Relaxed structures from a DFT study of an N vacancy in a stack of amorphous HfO2 between TiN(001) electrodes with 5.2 more O per nm²

They can include metastable forms and reference structures, such as a clean host or a free molecule. Learned potentials proposed many of the starting structures, and made any amorphous part.

A periodic cell (Hf53N64O118Ti65), relaxed in r2SCAN:
300
Lattice="10.79 0 0 0 10.79 0 0.7237 -0.3621 28.615" pbc="T T T"
N 2.093 10.221 0.024
Ti 4.334 10.674 0.029
N 3.887 1.919 0.132
Ti 10.079 3.138 0.052
N 9.67 5.217 0.087
N 2.995 6.076 0.109
N 7.199 6.888 0.127
Ti 2.485 8.163 0.065
N 8.85 9.38 0.119
N 6.338 0.266 0.207
N 10.461 1.097 0.229
N 7.979 2.732 0.23
N 1.354 3.55 0.198
N 5.537 4.409 0.189
N 0.509 7.718 0.165
N 4.755 8.581 0.166
Ti 6.383 0.286 2.24
N 8.414 0.667 2.224
Ti 10.447 1.043 2.244
N 1.775 1.494 2.188
Ti 3.895 1.92 2.225
N 5.931 2.326 2.229
Ti 7.968 2.732 2.235
N 10.069 3.158 2.203
N 3.443 3.989 2.182
Ti 5.528 4.385 2.236
N 7.597 4.819 2.202
N 0.942 5.647 2.194
Ti 3.01 6.064 2.224
N 5.104 6.488 2.191
Ti 7.206 6.893 2.238
N 9.242 7.309 2.192
Ti 0.482 7.756 2.222
N 2.595 8.154 2.163
Ti 4.712 8.571 2.208
N 6.776 8.977 2.194
Ti 8.861 9.388 2.221
N 0.102 9.804 2.244
Ti 2.12 10.225 2.211
N 4.259 10.635 2.175
Ti 1.373 3.551 2.256
Ti 9.658 5.251 2.251
Ti 1.778 1.498 4.321
N 3.854 1.916 4.344
Ti 10.074 3.149 4.325
N 1.36 3.573 4.348
Ti 3.434 3.985 4.318
N 5.515 4.402 4.342
N 9.665 5.237 4.328
Ti 0.942 5.647 4.325
N 3.021 6.064 4.321
Ti 5.099 6.488 4.338
N 7.176 6.899 4.324
N 0.527 7.732 4.332
Ti 2.611 8.148 4.31
N 4.681 8.565 4.315
Ti 6.754 8.984 4.343
N 8.83 9.394 4.339
N 2.187 10.221 4.318
Ti 4.259 10.635 4.297
N 6.342 0.256 4.352
Ti 8.416 0.677 4.375
N 10.489 1.086 4.355
Ti 5.932 2.318 4.381
N 7.999 2.742 4.363
Ti 7.596 4.812 4.351
Ti 9.244 7.322 4.359
Ti 10.895 9.817 4.383
Ti 1.385 3.56 6.431
Ti 5.504 4.371 6.396
Ti 9.667 5.219 6.41
Ti 3.006 6.037 6.418
N 5.098 6.479 6.447
Ti 7.191 6.903 6.416
Ti 0.534 7.747 6.427
Ti 4.671 8.596 6.4
Ti 8.81 9.414 6.446
Ti 2.213 10.254 6.432
N 4.269 10.637 6.445
Ti 6.319 0.271 6.456
N 8.415 0.678 6.509
Ti 10.495 1.104 6.45
N 1.781 1.509 6.489
Ti 3.849 1.91 6.49
N 5.924 2.333 6.526
Ti 8.011 2.735 6.487
N 10.084 3.163 6.472
N 3.442 3.979 6.483
N 7.588 4.814 6.493
N 0.945 5.65 6.467
N 9.251 7.328 6.494
N 2.604 8.146 6.462
N 6.746 8.979 6.502
N 10.91 9.815 6.508
N 10.528 1.097 8.536
N 3.836 1.919 8.509
N 7.98 2.766 8.522
N 9.652 5.25 8.491
N 3.008 6.025 8.45
Ti 5.098 6.556 8.516
N 7.181 6.878 8.461
N 4.656 8.539 8.518
N 2.214 10.237 8.51
N 6.331 0.236 8.6
N 1.379 3.569 8.573
N 0.554 7.763 8.553
Ti 2.633 8.127 8.627
N 8.802 9.396 8.565
Ti 7.769 4.86 8.691
Ti 0.945 5.659 8.71
Ti 9.207 7.391 8.656
Ti 10.949 9.846 8.659
Ti 8.463 0.664 8.835
Ti 1.77 1.498 8.845
Ti 5.971 2.175 8.766
Ti 6.696 8.95 8.775
Ti 10.11 3.143 8.89
Ti 3.308 3.966 8.861
Ti 4.215 -0.115 9.027
O 5.096 6.012 10.274
O 5.754 2.485 10.528
O 0.69 5.794 10.492
O 2.698 7.958 10.5
O 0.283 9.791 10.526
O 8.649 0.83 10.572
O 9.991 3.416 10.595
O 3.697 3.81 10.629
O 7.663 4.906 10.578
O 9.346 7.381 10.566
O 6.392 8.504 10.602
O 4.156 0.246 10.721
O 1.828 1.465 10.723
Hf 0.681 7.838 11.274
Hf 5.831 4.364 11.373
Hf 9.649 5.246 11.59
Hf 4.451 7.539 11.581
Hf 7.959 8.439 11.928
Hf 3.703 2.026 11.952
Hf 0.957 0.184 12.101
O 7.356 10.396 12.39
Hf 8.417 1.355 12.489
O 7.254 2.936 12.56
O 1.616 9.112 12.644
O 5.556 6.103 12.687
O 10.916 6.568 12.706
O 9.75 8.936 12.698
O 8.326 6.496 12.82
O 3.021 6.771 12.839
O 10.417 1.384 12.996
O 2.359 3.456 13.015
O 4.816 3.638 13.04
O 4.543 8.966 12.95
O 2.518 0.851 13.17
O 9.984 4.167 13.178
O 4.957 1.143 13.581
O 7.007 8.295 13.743
Hf 3.343 5.125 13.929
Hf 6.096 10.125 14.015
Hf 0.654 3.265 14.115
Hf 9.763 7.465 14.139
Hf 2.838 8.591 14.231
Hf 6.257 2.791 14.437
Hf 6.661 6.311 14.425
O 7.503 1.091 14.461
O 7.393 4.465 14.709
O 1.59 4.924 14.982
O 0.814 7.8 14.969
Hf 3.313 0.93 15.19
O 4.922 5.228 15.214
O 4.383 9.839 15.231
O 1.886 10.105 15.244
O 8.56 6.471 15.549
O 3.2 6.99 15.476
O 9.263 8.886 15.516
O 1.706 2.098 15.58
O 10.153 3.304 15.815
O 10.095 0.655 15.861
O 4.755 2.393 15.878
O 6.834 9.938 15.999
O 6.193 7.32 16.188
Hf 11.012 9.561 16.289
O 7.372 2.709 16.439
Hf 8.706 4.517 16.366
Hf 8.202 0.724 16.53
Hf 1.37 6.474 16.536
Hf 11.158 2.001 17.145
Hf 4.566 6.385 17.069
Hf 7.895 8.216 17.054
O 3.543 0.418 17.197
O 10.489 5.507 17.174
Hf 5.081 9.81 17.298
O 0.624 8.031 17.532
Hf 5.673 2.744 17.694
O 4.014 8.234 17.678
O 0.785 0.066 17.848
O 5.768 4.752 17.848
O 8.979 9.897 17.76
O 6.452 0.78 17.907
O 2.734 5.798 17.875
O 9.354 1.677 18.134
O 8.414 4.316 18.337
O 8.189 6.686 18.302
O 6.503 8.855 18.491
O 1.739 2.228 18.621
Hf 2.642 0.417 19.038
Hf 9.963 5.89 19.097
O 4.517 2.032 19.228
O 10.684 3.935 19.438
O 4.925 6.475 19.37
O 4.551 10.231 19.439
Hf 10.079 10.49 19.419
O 6.812 2.838 19.64
Hf 6.873 5.478 19.59
Hf 8.883 2.854 19.856
O 9.677 8.382 19.872
Hf 6.282 0.657 19.982
Hf 2.922 6.107 20.004
O 0.924 6.542 19.995
O 1.312 9.902 19.978
O 2.949 4.107 20.141
O 8.313 0.664 20.333
Hf 5.252 8.355 20.255
O 10.59 1.512 20.48
Hf 1.277 2.961 20.613
O 8.674 5.069 20.626
O 7.141 7.288 20.591
O 3.065 8.016 20.779
O 2.66 1.338 20.862
Hf 4.464 3.036 21.016
Hf 0.78 8.319 21.078
O 5.663 4.653 21.326
O 6.43 9.756 21.264
Hf 8.49 8.473 21.608
O 10.157 9.902 21.578
O 5.529 1.435 21.743
O 8.909 2.884 21.966
O 0.591 4.308 22.038
O 2.988 5.911 22.137
O 9.878 7.139 22.126
O 5.221 7.416 22.158
Hf 9.58 0.967 22.361
O 3.881 9.991 22.415
O 3.034 2.996 22.555
Hf 9.438 4.992 22.654
Hf 2.729 0.816 22.868
O 0.705 1.406 22.997
O 1.404 8.366 23.022
O 8.144 10.314 22.959
Hf 3.475 7.86 23.07
Hf 5.815 -0.155 23.154
Hf 5.867 5.612 23.159
O 7.73 5.983 23.19
Hf 2.013 4.734 23.463
O 4.239 1.158 24.209
O 10.892 5.743 24.185
O 6.415 3.772 24.25
O 6.831 1.127 24.407
O 9.296 3.888 24.414
O 3.939 4.513 24.406
O 9.446 1.184 24.531
O 6.567 9.202 24.45
O 1.866 -0.037 24.573
O 2.414 6.614 24.614
O 4.966 6.802 24.575
O 9.651 8.836 24.602
O 4.019 9.08 24.689
O 1.219 3.355 24.847
Hf 11.222 7.719 24.759
Hf 4.871 2.831 25.109
Hf 8.301 10.173 25.119
Hf 11.402 1.462 25.216
Hf 7.924 2.628 25.243
Hf 10.499 4.616 25.951
Hf 5.58 8.274 25.952
Hf 3.672 5.783 26.071
Hf 2.951 9.934 26.11
O 1.224 8.836 26.364
O 6.236 2.531 26.57
O 10.172 6.67 26.567
O 10.242 -0.191 26.74
O 8.082 0.991 26.743
O 2.266 1.058 26.745
O 8.484 4.216 26.733
O 7.504 8.818 26.727
O 10.638 2.678 26.803
O 4.034 3.786 26.767
O 1.691 5.249 26.757
O 5.687 6.255 26.8
O 3.589 7.806 26.819
O 4.943 10.152 26.791
Ti 11.35 9.564 28.047
Ti 9.129 0.4 28.222
Ti 6.722 1.913 28.239
Ti 10.004 6.885 28.371
Ti 8.285 4.439 28.52
Ti 2.451 1.157 28.583
Ti 4.178 3.59 28.611
Ti 1.675 5.247 28.594
Ti 5.881 6.128 28.596
Ti 7.53 8.623 28.553

A periodic cell (Hf53N64O118Ti65), relaxed in r2SCAN:
300
Lattice="10.79 0 0 0 10.79 0 0.7237 -0.3621 28.615" pbc="T T T"
Ti 3.481 3.949 -0.001
N 2.116 10.217 0.023
Ti 4.357 10.67 0.03
N 3.911 1.915 0.13
Ti 10.109 3.135 0.055
N 9.697 5.216 0.085
N 3.019 6.076 0.107
N 7.224 6.885 0.126
Ti 2.513 8.157 0.065
N 8.876 9.376 0.116
N 6.364 0.257 0.206
N 10.488 1.094 0.229
N 8.006 2.725 0.23
N 1.377 3.547 0.201
N 5.56 4.402 0.181
N 0.534 7.713 0.167
N 4.779 8.575 0.16
Ti 6.413 0.277 2.227
N 8.443 0.657 2.224
Ti 10.478 1.036 2.239
N 1.801 1.489 2.187
Ti 3.923 1.917 2.224
N 5.961 2.317 2.232
Ti 7.999 2.725 2.233
N 10.098 3.152 2.202
N 3.469 3.984 2.184
Ti 5.56 4.385 2.231
N 7.627 4.814 2.19
Ti 9.682 5.247 2.249
N 0.971 5.642 2.198
Ti 3.038 6.055 2.22
N 5.131 6.482 2.185
Ti 7.231 6.888 2.231
N 9.271 7.306 2.192
Ti 0.514 7.752 2.215
N 2.621 8.147 2.164
Ti 4.734 8.558 2.201
N 6.804 8.97 2.194
Ti 8.892 9.382 2.213
N 0.129 9.797 2.242
Ti 2.145 10.22 2.2
N 4.285 10.627 2.169
Ti 1.398 3.544 2.258
N 6.373 0.242 4.332
Ti 1.804 1.484 4.321
N 3.878 1.902 4.316
N 8.04 2.735 4.342
Ti 10.111 3.149 4.325
Ti 3.463 3.981 4.312
N 5.546 4.396 4.314
Ti 7.633 4.813 4.325
N 9.696 5.232 4.332
Ti 0.967 5.646 4.329
N 3.048 6.059 4.317
Ti 5.124 6.484 4.332
N 7.207 6.894 4.313
N 0.556 7.723 4.335
Ti 2.632 8.14 4.311
N 4.71 8.555 4.31
Ti 6.786 8.976 4.349
N 8.86 9.384 4.335
N 2.216 10.211 4.315
Ti 4.289 10.617 4.285
Ti 8.45 0.661 4.37
N 10.518 1.079 4.352
Ti 5.964 2.305 4.394
N 1.393 3.567 4.35
Ti 9.282 7.314 4.361
Ti 0.132 9.802 4.385
Ti 6.352 0.217 6.434
Ti 3.847 1.873 6.417
Ti 8.085 2.734 6.442
Ti 1.39 3.553 6.427
Ti 5.566 4.401 6.359
Ti 9.7 5.22 6.421
Ti 3.038 6.029 6.42
N 5.127 6.472 6.448
Ti 7.214 6.895 6.41
Ti 0.569 7.738 6.448
Ti 4.694 8.582 6.404
Ti 2.247 10.239 6.442
N 4.298 10.62 6.421
N 8.447 0.665 6.5
Ti 10.538 1.092 6.458
N 1.804 1.498 6.489
N 5.966 2.309 6.474
N 10.124 3.158 6.484
N 3.479 3.966 6.524
N 7.629 4.813 6.476
N 0.978 5.643 6.481
N 9.283 7.32 6.497
N 2.634 8.14 6.468
N 6.775 8.962 6.506
Ti 8.843 9.409 6.454
N 10.94 9.805 6.51
Ti 5.975 2.246 8.412
O 5.609 4.36 8.411
N 10.552 1.097 8.537
N 3.88 1.887 8.459
N 8.004 2.752 8.514
N 9.661 5.242 8.501
N 3.042 6.009 8.456
Ti 5.131 6.501 8.516
N 7.204 6.873 8.47
N 4.684 8.532 8.532
N 2.264 10.233 8.522
N 6.347 0.262 8.581
N 1.461 3.564 8.594
Ti 9.231 7.367 8.641
N 0.584 7.759 8.562
Ti 2.678 8.168 8.61
N 8.828 9.397 8.562
Ti 10.948 9.839 8.647
Ti 3.444 3.912 8.724
Ti 7.738 4.845 8.689
Ti 1.019 5.636 8.714
Ti 6.708 8.942 8.734
Ti 8.453 0.667 8.809
Ti 1.816 1.495 8.833
Ti 10.126 3.142 8.872
Ti 4.3 -0.031 9.07
O 5.014 6.054 10.33
O 0.723 5.795 10.498
O 2.702 7.998 10.51
O 0.266 9.785 10.528
O 8.622 0.832 10.562
O 10.004 3.423 10.582
O 4.287 3.46 10.555
O 7.642 4.893 10.587
O 9.356 7.373 10.573
O 6.38 8.508 10.618
O 1.85 1.446 10.743
O 4.322 0.464 10.757
Hf 0.688 7.844 11.26
Hf 5.827 4.503 11.502
Hf 9.662 5.261 11.549
Hf 4.444 7.619 11.545
Hf 7.951 8.431 11.922
Hf 0.894 0.193 12.089
Hf 3.629 2.046 12.067
O 6.963 2.82 12.326
Hf 8.339 1.37 12.446
O 7.34 10.401 12.403
O 5.574 6.144 12.698
O 10.92 6.567 12.7
O 9.733 8.939 12.718
O 1.598 9.138 12.654
O 8.318 6.508 12.81
O 3.041 6.8 12.847
O 2.281 3.546 12.927
O 10.346 1.404 12.971
O 4.509 9.031 12.951
O 4.726 3.7 13.124
O 2.393 0.9 13.238
O 9.924 4.159 13.151
O 4.862 1.16 13.63
O 6.965 8.297 13.739
Hf 3.283 5.173 13.972
Hf 6.063 10.123 14.016
Hf 0.602 3.244 14.068
Hf 9.755 7.45 14.129
Hf 2.813 8.6 14.238
O 7.449 1.154 14.433
Hf 6.154 2.803 14.461
Hf 6.66 6.322 14.456
O 7.368 4.424 14.6
O 1.53 4.914 14.985
O 0.796 7.8 14.978
Hf 3.262 0.918 15.235
O 4.919 5.258 15.229
O 4.36 9.834 15.249
O 1.862 10.093 15.285
O 8.534 6.426 15.532
O 3.163 6.968 15.472
O 9.231 8.847 15.527
O 1.681 2.129 15.579
O 10.108 3.272 15.773
O 10.065 0.639 15.851
O 4.713 2.413 15.908
O 6.816 9.967 15.989
O 6.184 7.338 16.209
Hf 8.676 4.485 16.338
Hf 10.966 9.545 16.304
O 7.323 2.734 16.432
Hf 8.173 0.75 16.521
Hf 1.331 6.457 16.54
Hf 11.134 1.996 17.139
Hf 4.542 6.398 17.083
Hf 7.877 8.229 17.084
O 3.523 0.423 17.218
O 10.465 5.463 17.157
Hf 5.065 9.818 17.308
O 0.537 7.992 17.543
Hf 5.65 2.759 17.727
O 3.981 8.247 17.661
O 0.753 0.064 17.848
O 8.957 9.917 17.753
O 6.434 0.795 17.913
O 5.744 4.768 17.86
O 2.708 5.806 17.878
O 9.323 1.702 18.114
O 8.393 4.325 18.321
O 8.179 6.7 18.314
O 6.485 8.873 18.5
O 1.714 2.223 18.616
Hf 2.614 0.412 19.055
Hf 9.95 5.886 19.079
O 4.499 2.033 19.246
O 10.668 3.938 19.434
O 4.9 6.494 19.373
O 4.529 10.232 19.447
Hf 10.055 10.491 19.429
O 6.794 2.85 19.643
Hf 6.858 5.493 19.599
Hf 8.866 2.865 19.854
O 9.64 8.411 19.88
Hf 6.263 0.658 19.995
Hf 2.899 6.111 20.016
O 0.9 6.547 20
O 1.288 9.894 19.975
O 2.936 4.108 20.138
O 8.295 0.671 20.326
Hf 5.227 8.362 20.284
O 10.571 1.518 20.474
Hf 1.262 2.966 20.613
O 8.663 5.075 20.616
O 7.12 7.297 20.598
O 3.045 8.018 20.788
O 2.631 1.339 20.866
Hf 4.451 3.045 21.031
Hf 0.755 8.318 21.095
O 5.652 4.663 21.328
O 6.417 9.762 21.276
Hf 8.469 8.486 21.621
O 10.148 9.911 21.591
O 5.514 1.438 21.751
O 8.899 2.894 21.962
O 0.585 4.31 22.037
O 2.978 5.908 22.138
O 9.864 7.147 22.12
O 5.205 7.42 22.166
Hf 9.572 0.977 22.367
O 3.864 9.994 22.407
O 3.025 2.996 22.556
Hf 9.435 4.999 22.655
Hf 2.717 0.817 22.873
O 0.697 1.401 23
O 1.394 8.361 23.03
O 8.136 10.327 22.962
Hf 3.461 7.861 23.081
Hf 5.795 -0.156 23.178
Hf 5.863 5.609 23.171
O 7.725 5.989 23.188
Hf 2.006 4.733 23.472
O 4.23 1.157 24.214
O 10.896 5.745 24.182
O 6.416 3.778 24.251
O 6.816 1.134 24.415
O 9.295 3.896 24.411
O 3.94 4.51 24.404
O 6.58 9.195 24.447
O 9.441 1.192 24.531
O 1.866 -0.043 24.576
O 2.417 6.618 24.619
O 4.967 6.803 24.577
O 9.658 8.842 24.602
O 4.044 9.094 24.679
O 1.216 3.348 24.843
Hf 11.221 7.717 24.786
Hf 4.878 2.827 25.115
Hf 8.306 10.176 25.122
Hf 11.401 1.45 25.229
Hf 7.929 2.634 25.249
Hf 10.507 4.611 25.953
Hf 5.595 8.271 25.957
Hf 3.684 5.781 26.074
Hf 2.97 9.936 26.111
O 1.242 8.837 26.369
O 6.248 2.534 26.572
O 10.192 6.669 26.563
O 10.267 -0.176 26.733
O 8.093 0.991 26.742
O 2.289 1.057 26.742
O 8.504 4.206 26.736
O 7.522 8.817 26.721
O 10.657 2.676 26.807
O 4.047 3.785 26.767
O 1.707 5.244 26.754
O 5.705 6.251 26.794
O 3.606 7.808 26.812
O 4.963 10.15 26.787
Ti 11.377 9.566 28.056
Ti 9.152 0.402 28.219
Ti 6.738 1.912 28.241
Ti 10.03 6.881 28.376
Ti 8.31 4.432 28.532
Ti 7.554 8.616 28.548
Ti 2.479 1.158 28.583
Ti 1.696 5.241 28.593
Ti 5.907 6.121 28.59

A periodic cell (Hf53N64O118Ti65), relaxed in r2SCAN:
300
Lattice="10.79 0 0 0 10.79 0 0.7237 -0.3621 28.615" pbc="T T T"
Ti 3.481 3.946 -0.002
N 2.116 10.215 0.023
Ti 4.355 10.668 0.029
N 3.91 1.913 0.13
Ti 10.108 3.133 0.054
N 9.696 5.214 0.085
N 3.018 6.074 0.107
N 7.223 6.884 0.125
Ti 2.513 8.156 0.064
N 8.875 9.375 0.115
N 6.364 0.255 0.206
N 10.487 1.091 0.229
N 8.005 2.723 0.23
N 1.377 3.545 0.202
N 5.559 4.401 0.182
N 0.533 7.71 0.166
N 4.779 8.573 0.16
Ti 6.412 0.275 2.227
N 8.442 0.656 2.224
Ti 10.477 1.034 2.239
N 1.8 1.488 2.186
Ti 3.923 1.915 2.224
N 5.96 2.315 2.232
Ti 7.998 2.724 2.233
N 10.097 3.15 2.202
N 3.468 3.982 2.184
Ti 5.56 4.383 2.231
N 7.626 4.812 2.19
Ti 9.681 5.246 2.249
N 0.971 5.64 2.198
Ti 3.038 6.054 2.22
N 5.13 6.481 2.185
Ti 7.23 6.886 2.231
N 9.271 7.304 2.192
Ti 0.513 7.75 2.215
N 2.62 8.145 2.164
Ti 4.733 8.556 2.201
N 6.803 8.968 2.194
Ti 8.891 9.38 2.213
N 0.128 9.795 2.243
Ti 2.144 10.218 2.2
N 4.284 10.625 2.169
Ti 1.397 3.542 2.258
N 6.372 0.241 4.332
Ti 1.803 1.483 4.321
N 3.877 1.901 4.316
N 8.039 2.733 4.342
Ti 10.111 3.147 4.325
Ti 3.462 3.979 4.314
N 5.545 4.394 4.314
Ti 7.632 4.812 4.326
N 9.696 5.23 4.332
Ti 0.967 5.644 4.329
N 3.047 6.057 4.316
Ti 5.123 6.482 4.332
N 7.206 6.892 4.313
N 0.555 7.722 4.335
Ti 2.631 8.138 4.311
N 4.709 8.554 4.31
Ti 6.786 8.974 4.349
N 8.859 9.383 4.335
N 2.215 10.209 4.315
Ti 4.289 10.615 4.285
Ti 8.45 0.659 4.37
N 10.517 1.077 4.352
Ti 5.963 2.303 4.393
N 1.393 3.565 4.35
Ti 9.282 7.313 4.361
Ti 0.132 9.801 4.385
Ti 6.351 0.215 6.434
Ti 3.846 1.871 6.418
Ti 8.084 2.732 6.442
Ti 1.389 3.551 6.427
Ti 5.565 4.399 6.358
Ti 9.699 5.218 6.421
Ti 3.037 6.028 6.42
N 5.126 6.471 6.448
Ti 7.213 6.893 6.41
Ti 0.568 7.736 6.448
Ti 4.693 8.581 6.404
Ti 2.247 10.237 6.443
N 4.297 10.618 6.421
N 8.446 0.663 6.5
Ti 10.538 1.09 6.458
N 1.803 1.496 6.489
N 5.965 2.308 6.474
N 10.123 3.156 6.484
N 3.478 3.965 6.525
N 7.628 4.811 6.476
N 0.977 5.641 6.481
N 9.282 7.319 6.497
N 2.633 8.139 6.468
N 6.775 8.96 6.506
Ti 8.842 9.407 6.454
N 10.939 9.804 6.51
Ti 5.975 2.244 8.412
O 5.609 4.358 8.411
N 10.552 1.096 8.537
N 3.88 1.885 8.459
N 8.003 2.75 8.514
N 9.66 5.241 8.501
N 3.04 6.008 8.456
Ti 5.13 6.499 8.517
N 7.204 6.872 8.47
N 4.683 8.531 8.532
N 2.263 10.232 8.522
N 6.346 0.26 8.581
N 1.46 3.562 8.594
Ti 9.23 7.366 8.642
N 0.583 7.757 8.563
Ti 2.678 8.164 8.61
N 8.828 9.395 8.562
Ti 10.948 9.838 8.648
Ti 3.442 3.91 8.722
Ti 7.737 4.843 8.689
Ti 1.017 5.635 8.714
Ti 6.707 8.94 8.735
Ti 8.452 0.665 8.81
Ti 1.815 1.494 8.835
Ti 10.125 3.141 8.872
Ti 4.299 -0.033 9.07
O 5.012 6.052 10.331
O 0.722 5.794 10.498
O 2.702 7.996 10.51
O 0.267 9.783 10.529
O 8.621 0.83 10.563
O 10.002 3.422 10.582
O 4.287 3.457 10.556
O 7.64 4.891 10.587
O 9.355 7.372 10.573
O 6.378 8.506 10.618
O 1.849 1.444 10.745
O 4.32 0.462 10.757
Hf 0.688 7.842 11.26
Hf 5.826 4.501 11.502
Hf 9.66 5.26 11.549
Hf 4.443 7.617 11.548
Hf 7.949 8.43 11.923
Hf 0.893 0.19 12.091
Hf 3.628 2.045 12.069
O 6.962 2.818 12.327
Hf 8.338 1.368 12.448
O 7.337 10.4 12.404
O 5.573 6.142 12.698
O 10.918 6.565 12.701
O 9.731 8.938 12.719
O 1.597 9.134 12.655
O 8.316 6.507 12.811
O 3.04 6.798 12.848
O 2.28 3.541 12.929
O 10.345 1.402 12.972
O 4.507 9.029 12.953
O 4.725 3.698 13.125
O 2.393 0.894 13.238
O 9.922 4.158 13.151
O 4.862 1.159 13.631
O 6.963 8.295 13.739
Hf 3.281 5.171 13.974
Hf 6.061 10.121 14.018
Hf 0.599 3.242 14.069
Hf 9.754 7.449 14.129
Hf 2.811 8.598 14.24
O 7.448 1.152 14.434
Hf 6.152 2.801 14.463
Hf 6.659 6.32 14.456
O 7.367 4.422 14.6
O 1.528 4.913 14.986
O 0.795 7.798 14.98
Hf 3.261 0.917 15.236
O 4.918 5.256 15.229
O 4.358 9.833 15.25
O 1.86 10.09 15.287
O 8.533 6.424 15.532
O 3.162 6.965 15.472
O 9.23 8.846 15.528
O 1.678 2.126 15.579
O 10.106 3.27 15.773
O 10.063 0.636 15.852
O 4.711 2.412 15.909
O 6.814 9.965 15.99
O 6.182 7.336 16.209
Hf 8.674 4.483 16.339
Hf 10.964 9.543 16.306
O 7.321 2.733 16.432
Hf 8.171 0.749 16.523
Hf 1.329 6.453 16.541
Hf 11.132 1.994 17.139
Hf 4.54 6.396 17.083
Hf 7.875 8.228 17.084
O 3.521 0.421 17.219
O 10.463 5.46 17.157
Hf 5.063 9.816 17.309
O 0.531 7.987 17.544
Hf 5.648 2.758 17.728
O 3.979 8.246 17.659
O 0.751 0.062 17.85
O 8.954 9.915 17.755
O 6.433 0.794 17.914
O 5.743 4.767 17.86
O 2.707 5.803 17.878
O 9.32 1.701 18.113
O 8.39 4.324 18.321
O 8.177 6.699 18.314
O 6.483 8.871 18.501
O 1.714 2.222 18.614
Hf 2.612 0.41 19.056
Hf 9.948 5.888 19.078
O 4.497 2.031 19.247
O 10.666 3.937 19.434
O 4.899 6.493 19.373
O 4.527 10.23 19.447
Hf 10.053 10.488 19.431
O 6.791 2.85 19.644
Hf 6.857 5.491 19.599
Hf 8.864 2.864 19.853
O 9.64 8.405 19.882
Hf 6.261 0.656 19.996
Hf 2.899 6.109 20.016
O 0.9 6.544 20
O 1.286 9.892 19.976
O 2.935 4.106 20.139
O 8.293 0.671 20.327
Hf 5.226 8.361 20.285
O 10.57 1.516 20.474
Hf 1.26 2.965 20.61
O 8.662 5.075 20.616
O 7.119 7.295 20.598
O 3.045 8.016 20.788
O 2.629 1.338 20.866
Hf 4.451 3.045 21.032
Hf 0.754 8.316 21.095
O 5.651 4.662 21.328
O 6.415 9.761 21.276
Hf 8.469 8.48 21.624
O 10.145 9.909 21.59
O 5.512 1.437 21.752
O 8.899 2.893 21.961
O 0.585 4.308 22.037
O 2.978 5.907 22.138
O 9.867 7.145 22.122
O 5.205 7.42 22.167
Hf 9.57 0.976 22.366
O 3.863 9.993 22.407
O 3.027 2.994 22.558
Hf 9.435 4.998 22.654
Hf 2.716 0.816 22.873
O 0.695 1.399 23
O 1.394 8.361 23.03
O 8.135 10.326 22.963
Hf 3.46 7.859 23.081
Hf 5.793 -0.158 23.179
Hf 5.865 5.61 23.17
O 7.727 5.994 23.186
Hf 2.006 4.731 23.472
O 4.228 1.154 24.215
O 10.897 5.742 24.182
O 6.416 3.778 24.25
O 6.813 1.134 24.414
O 9.293 3.896 24.41
O 3.939 4.508 24.405
O 6.58 9.194 24.447
O 9.439 1.192 24.53
O 1.865 -0.045 24.575
O 2.417 6.617 24.618
O 4.967 6.801 24.577
O 9.656 8.84 24.601
O 4.044 9.092 24.679
O 1.214 3.346 24.843
Hf 11.22 7.715 24.784
Hf 4.879 2.825 25.113
Hf 8.305 10.175 25.121
Hf 11.399 1.447 25.228
Hf 7.928 2.633 25.248
Hf 10.507 4.609 25.953
Hf 5.595 8.269 25.957
Hf 3.684 5.779 26.074
Hf 2.969 9.934 26.11
O 1.241 8.835 26.368
O 6.247 2.534 26.571
O 10.191 6.667 26.562
O 10.266 -0.176 26.73
O 8.091 0.99 26.742
O 2.287 1.055 26.742
O 8.503 4.205 26.736
O 7.521 8.815 26.721
O 10.656 2.674 26.806
O 4.046 3.783 26.767
O 1.706 5.242 26.754
O 5.704 6.249 26.794
O 3.606 7.806 26.811
O 4.962 10.148 26.787
Ti 11.376 9.563 28.054
Ti 9.153 0.4 28.219
Ti 6.74 1.909 28.239
Ti 10.029 6.879 28.376
Ti 8.31 4.43 28.531
Ti 7.553 8.615 28.548
Ti 2.478 1.156 28.583
Ti 1.695 5.239 28.594
Ti 5.906 6.119 28.59
